Relaxed structures: Cmc21 BaZnF4(010) on I4/mmm Cs2HgO2(001)

3 cells of BaZnF4(010) on 4 of Cs2HgO2(001), with [100] along [010]; the film is strained by +3.4% and +0.8% in the plane and −1.7% along its normal. The learned potential PET-MAD placed the film on the substrate, for up to three pairs of terminations. DFT then relaxed up to 6 Å on each side of the interface, with the rest of the substrate held and the rest of the film rigid, and the same atoms of each slab alone.

The interface (18 Ba, 24 Cs, 72 F, 12 Hg, 24 O and 18 Zn atoms), relaxed in r2SCAN+rVV10:
168
Lattice="4.3577 0 0 0 17.4307 0 0 0 56" pbc="T T F"
Cs 2.184 2.185 7.031
Cs 2.184 6.543 7.031
Cs 2.184 10.9 7.031
Cs 2.184 15.258 7.031
O 0.009 0.009 7.589
O 0.009 4.367 7.589
O 0.009 8.725 7.589
O 0.009 13.082 7.589
Hg 0.004 0.004 9.554
Hg 0.004 4.362 9.554
Hg 0.004 8.72 9.554
Hg 0.004 13.078 9.554
O 0 0 11.522
O 0 4.358 11.522
O 0 8.715 11.522
O 0 13.073 11.522
Cs 2.179 2.179 11.935
Cs 2.179 6.537 11.935
Cs 2.179 10.894 11.935
Cs 2.179 15.252 11.935
Cs 0 0 14.431
Cs 0 4.358 14.431
Cs 0 8.715 14.431
Cs 0 13.073 14.431
O 2.179 2.179 14.845
O 2.179 6.537 14.845
O 2.179 10.894 14.845
O 2.179 15.252 14.845
Hg 2.179 2.179 16.828
Hg 2.179 6.537 16.828
Hg 2.179 10.894 16.828
Hg 2.179 15.252 16.828
O 2.179 2.179 18.812
O 2.179 6.537 18.812
O 2.179 10.894 18.812
O 2.179 15.252 18.812
Cs 0 0 19.225
Cs 0 4.358 19.225
Cs 0 8.715 19.225
Cs 0 13.073 19.225
Cs 2.179 2.179 21.721
Cs 2.179 6.537 21.721
Cs 2.179 10.894 21.721
Cs 2.179 15.252 21.721
O 4.357 0.007 22.014
O 4.357 4.412 22.04
O 4.357 13.02 22.061
O 0.002 8.707 22.718
Hg 0.004 4.251 23.998
Hg 0.004 13.127 24.029
Hg 0.003 17.361 23.979
Hg 0.006 8.726 24.679
O 0.008 17.299 25.927
O 0.007 4.119 25.951
O 0.008 13.212 25.983
Cs 2.185 1.971 26.347
Cs 2.185 6.085 26.405
Cs 2.186 11.287 26.628
Cs 2.187 15.326 26.566
O 0.01 8.723 26.684
F 2.191 7.168 28.952
F 2.192 1.502 29.125
F 2.191 13.087 29.065
Ba 0.011 8.629 29.162
F 2.192 4.334 29.439
F 2.191 10.164 29.394
F 2.192 15.928 29.537
Ba 0.013 3 30.117
Ba 0.013 14.493 30.108
Zn 2.192 0.181 30.527
Zn 2.192 6 30.512
Zn 2.192 11.755 30.512
F 0.013 5.902 30.615
F 0.013 11.901 30.707
F 0.013 0.242 30.777
F 2.193 7.764 31.484
F 2.192 13.609 31.547
F 2.192 1.995 31.577
F 2.192 4.915 32.177
F 2.192 10.768 32.207
F 2.192 16.557 32.209
F 0.013 3.172 32.905
F 0.013 14.8 32.883
F 0.014 8.919 33.085
Zn 2.192 8.903 33.07
Zn 2.192 14.723 33.15
Zn 2.192 3.124 33.161
Ba 0.013 5.898 33.824
Ba 0.013 0.012 33.859
Ba 0.014 11.549 33.888
F 2.192 1.532 34.28
F 2.192 7.343 34.28
F 2.192 13.153 34.28
F 2.194 4.308 34.682
F 2.194 10.118 34.682
F 2.194 15.928 34.682
F 0.014 1.399 36.066
F 0.014 7.21 36.066
F 0.014 13.02 36.066
F 0.014 4.44 36.468
F 0.014 10.251 36.468
F 0.014 16.061 36.468
Ba 2.195 2.9 36.87
Ba 2.195 8.71 36.87
Ba 2.195 14.52 36.87
Zn 0.016 0.198 37.629
Zn 0.016 6.008 37.629
Zn 0.016 11.819 37.629
F 2.194 0.251 37.825
F 2.194 6.061 37.825
F 2.194 11.871 37.825
F 0.016 2.063 38.505
F 0.016 7.873 38.505
F 0.016 13.684 38.505
F 0.015 4.965 39.283
F 0.015 10.775 39.283
F 0.015 16.585 39.283
F 2.194 3.152 39.964
F 2.194 8.962 39.964
F 2.194 14.773 39.964
Zn 0.015 3.103 40.161
Zn 0.015 8.913 40.161
Zn 0.015 14.724 40.161
Ba 2.194 5.806 40.916
Ba 2.194 11.616 40.916
Ba 2.194 17.426 40.916
F 0.013 1.532 41.32
F 0.013 7.343 41.32
F 0.013 13.153 41.32
F 0.015 4.308 41.723
F 0.015 10.118 41.723
F 0.015 15.928 41.723
F 2.193 1.399 43.107
F 2.193 7.21 43.107
F 2.193 13.02 43.107
F 2.193 4.44 43.508
F 2.193 10.251 43.508
F 2.193 16.061 43.508
Ba 0.016 2.9 43.911
Ba 0.016 8.71 43.911
Ba 0.016 14.52 43.911
Zn 2.196 0.203 44.663
Zn 2.196 6.013 44.663
Zn 2.196 11.823 44.663
F 0.016 0.245 44.883
F 0.016 6.055 44.883
F 0.016 11.865 44.883
F 2.195 2.039 45.574
F 2.195 7.849 45.574
F 2.195 13.659 45.574
F 2.194 4.851 46.234
F 2.194 10.661 46.234
F 2.194 16.472 46.234
F 0.014 3.069 47.042
F 0.014 8.88 47.042
F 0.014 14.69 47.042
Zn 2.19 3.008 47.315
Zn 2.19 8.818 47.315
Zn 2.19 14.629 47.315
Ba 0.011 5.715 47.778
Ba 0.011 11.525 47.778
Ba 0.011 17.335 47.778
F 2.19 1.311 48.246
F 2.19 7.121 48.246
F 2.19 12.931 48.246
F 2.192 4.311 48.728
F 2.192 10.122 48.728
F 2.192 15.932 48.728

The strained slab of Cmc21 BaZnF4(010) alone (18 Ba, 72 F and 18 Zn atoms), relaxed in r2SCAN+rVV10:
108
Lattice="4.3577 0 0 0 17.4307 0 0 0 33.6" pbc="T T F"
F 2.198 1.389 6.982
F 2.198 7.199 6.982
F 2.198 13.009 6.982
F 2.196 4.194 7.453
F 2.196 10.004 7.453
F 2.196 15.814 7.453
Ba 0.016 2.785 7.935
Ba 0.016 8.595 7.935
Ba 0.016 14.405 7.935
Zn 2.195 0.079 8.386
Zn 2.195 5.889 8.386
Zn 2.195 11.699 8.386
F 0.019 0.14 8.655
F 0.019 5.95 8.655
F 0.019 11.759 8.655
F 2.198 1.907 9.471
F 2.198 7.717 9.471
F 2.198 13.527 9.471
F 2.199 4.9 10.118
F 2.198 10.71 10.118
F 2.198 16.521 10.118
F 0.02 3.113 10.793
F 0.02 8.923 10.793
F 0.019 14.734 10.793
Zn 2.196 3.073 11.036
Zn 2.197 8.883 11.036
Zn 2.197 14.694 11.036
Ba 0.019 5.783 11.755
Ba 0.019 11.593 11.755
Ba 0.019 17.404 11.755
F 2.198 1.497 12.186
F 2.198 7.307 12.186
F 2.198 13.117 12.186
F 2.2 4.272 12.588
F 2.2 10.082 12.588
F 2.2 15.893 12.588
F 0.02 1.364 13.972
F 0.02 7.174 13.972
F 0.02 12.984 13.972
F 0.02 4.405 14.374
F 0.02 10.215 14.374
F 0.02 16.025 14.374
Ba 2.201 2.864 14.777
Ba 2.201 8.674 14.777
Ba 2.201 14.485 14.777
Zn 0.022 0.163 15.536
Zn 0.022 5.973 15.536
Zn 0.022 11.783 15.536
F 2.2 0.215 15.732
F 2.2 6.025 15.732
F 2.2 11.836 15.732
F 0.022 2.028 16.411
F 0.022 7.838 16.411
F 0.022 13.648 16.411
F 0.021 4.929 17.189
F 0.021 10.74 17.189
F 0.021 16.55 17.189
F 2.2 3.116 17.871
F 2.2 8.927 17.871
F 2.2 14.737 17.871
Zn 0.021 3.067 18.067
Zn 0.021 8.878 18.067
Zn 0.021 14.688 18.067
Ba 2.2 5.77 18.823
Ba 2.2 11.581 18.823
Ba 2.2 17.391 18.823
F 0.019 1.497 19.227
F 0.019 7.307 19.227
F 0.019 13.117 19.227
F 0.021 4.272 19.629
F 0.021 10.082 19.629
F 0.021 15.893 19.629
F 2.199 1.364 21.013
F 2.199 7.174 21.013
F 2.199 12.984 21.013
F 2.199 4.405 21.415
F 2.199 10.215 21.415
F 2.199 16.025 21.415
Ba 0.022 2.864 21.818
Ba 0.022 8.674 21.818
Ba 0.022 14.485 21.818
Zn 2.202 0.167 22.57
Zn 2.202 5.978 22.57
Zn 2.202 11.788 22.57
F 0.022 0.209 22.789
F 0.022 6.019 22.789
F 0.022 11.829 22.789
F 2.201 2.003 23.48
F 2.201 7.813 23.48
F 2.201 13.624 23.48
F 2.2 4.815 24.14
F 2.2 10.626 24.14
F 2.2 16.436 24.14
F 0.02 3.034 24.949
F 0.02 8.844 24.949
F 0.02 14.654 24.949
Zn 2.196 2.972 25.221
Zn 2.196 8.783 25.221
Zn 2.196 14.593 25.221
Ba 0.017 5.679 25.684
Ba 0.017 11.489 25.684
Ba 0.017 17.3 25.684
F 2.196 1.275 26.152
F 2.196 7.085 26.152
F 2.196 12.896 26.152
F 2.198 4.276 26.634
F 2.198 10.086 26.634
F 2.198 15.896 26.634
